Relaxed point defects in Sc7Ir8K15O30 (C2/m)

Each is one defect in a periodic cell, named by the atoms that it adds and removes. Nearby atoms may have rearranged, and its site needn't be the most stable one. Unless it was free, the lattice is the bulk crystal's, which may come from another functional.

K in place of one O atom (Ir8K16O29Sc7, charge -4, atomic moments summing to 1 μB), loosely relaxed in r2SCAN:
60
Lattice="-1.3238 0 9.364 0 9.7034 0 -8.6517 4.8517 -0.0409" pbc="T T T"
Sc -8.451 4.865 -0.026
O -7.263 9.715 0.237
O -7.188 12.907 0.319
O -7.221 6.511 0.39
K -5.152 4.854 0.68
K -5.292 8.097 1.047
K -5.263 11.258 0.988
O -3.331 6.522 1.748
O -3.376 3.163 1.752
Ir -1.957 8.07 1.828
O -3.296 9.672 1.804
Ir -1.984 1.597 1.851
Ir -2.079 4.832 1.877
O -0.747 6.366 1.932
O -0.712 3.245 2.002
O -0.636 9.696 2.007
K -7.594 12.592 2.625
K -7.421 9.637 2.843
K -7.433 6.504 2.913
O -5.208 5.112 3.038
O -5.482 8.102 3.644
O -5.4 11.175 3.584
O -2.648 1.556 3.817
Sc -4.136 3.299 3.779
Sc -4.059 6.517 3.842
O -2.551 8.091 3.821
Ir -4.011 9.661 3.796
O -2.654 4.86 3.956
Ir -6.354 4.27 4.464
K -9.287 4.894 4.612
K -0.768 3.267 4.721
K -0.725 6.427 4.684
O -7.442 9.759 5.473
O -7.507 6.682 5.648
Sc -5.992 11.465 5.616
O -7.614 12.855 5.639
Sc -6.036 8.129 5.711
O -4.629 9.742 5.848
O -4.321 2.904 5.917
O -4.393 6.861 5.866
K -2.46 1.506 6.491
K -2.83 4.873 6.534
K -2.459 8.239 6.477
K -5.623 4.963 6.861
O -9.601 11.133 7.218
O -9.268 4.904 7.319
O -9.582 8.325 7.276
Ir -8.059 9.747 7.506
Ir -7.97 13.028 7.65
Ir -7.981 6.496 7.668
O -6.674 11.336 7.726
O -6.66 8.178 7.792
K -4.637 9.747 8.459
K -4.547 3.026 8.574
K -4.529 6.753 8.608
O -2.585 8.151 9.142
O -2.601 1.571 9.159
O -2.777 4.849 9.213
Sc -9.894 11.324 9.19
Sc -9.907 8.073 9.259

Sc in place of one K atom (Ir8K14O30Sc8, charge +1, atomic moments summing to 1 μB), loosely relaxed in r2SCAN:
60
Lattice="-1.3238 0 9.364 0 9.7034 0 -8.6517 4.8517 -0.0409" pbc="T T T"
Sc -0.05 6.467 0.004
O -7.287 6.464 0.088
O -7.297 9.7 0.132
Sc -0.123 9.705 0.122
O -7.286 12.961 0.147
K -5.277 4.863 0.79
K -5.278 8.117 0.901
K -5.297 11.282 0.915
O -3.319 3.205 1.653
O -3.298 6.511 1.665
Ir -2.004 4.851 1.83
O -3.29 9.705 1.835
Ir -1.964 1.607 1.882
Ir -1.95 8.113 1.878
O -0.649 3.242 2.012
O -0.65 6.458 2.018
O -0.618 9.721 2.188
K -7.33 6.484 2.737
K -7.341 9.704 2.762
K -7.362 12.929 2.779
O -5.318 4.876 3.418
O -5.393 8.079 3.542
O -5.41 11.332 3.562
Sc -3.984 3.23 3.667
Sc -3.96 6.491 3.706
Ir -3.985 9.711 3.785
O -2.556 1.538 3.884
O -2.629 4.814 3.868
O -2.531 8.194 3.864
K -0.681 3.225 4.639
K -0.782 6.344 4.628
Sc -8.553 4.798 5.385
O -7.374 6.462 5.396
O -7.382 9.677 5.404
O -7.652 12.733 5.426
Ir -5.918 4.882 5.469
Sc -5.912 8.144 5.567
Sc -6.042 11.295 5.563
O -4.639 3.239 5.703
O -4.427 6.684 5.73
O -4.638 9.764 5.859
K -2.669 1.641 6.497
K -2.667 4.857 6.524
K -2.595 8.175 6.488
O -9.374 4.867 7.281
O -9.339 8.081 7.288
O -9.363 11.291 7.315
O -6.706 4.82 7.445
Ir -8.019 6.484 7.454
Ir -8.011 9.692 7.451
Ir -8.063 12.89 7.485
O -6.692 8.051 7.595
O -6.714 11.34 7.626
K -4.724 3.249 8.379
K -4.706 6.447 8.355
K -4.739 9.701 8.502
O -2.74 4.854 9.139
O -2.735 8.094 9.137
O -2.744 1.619 9.152
Sc -1.369 3.254 9.358
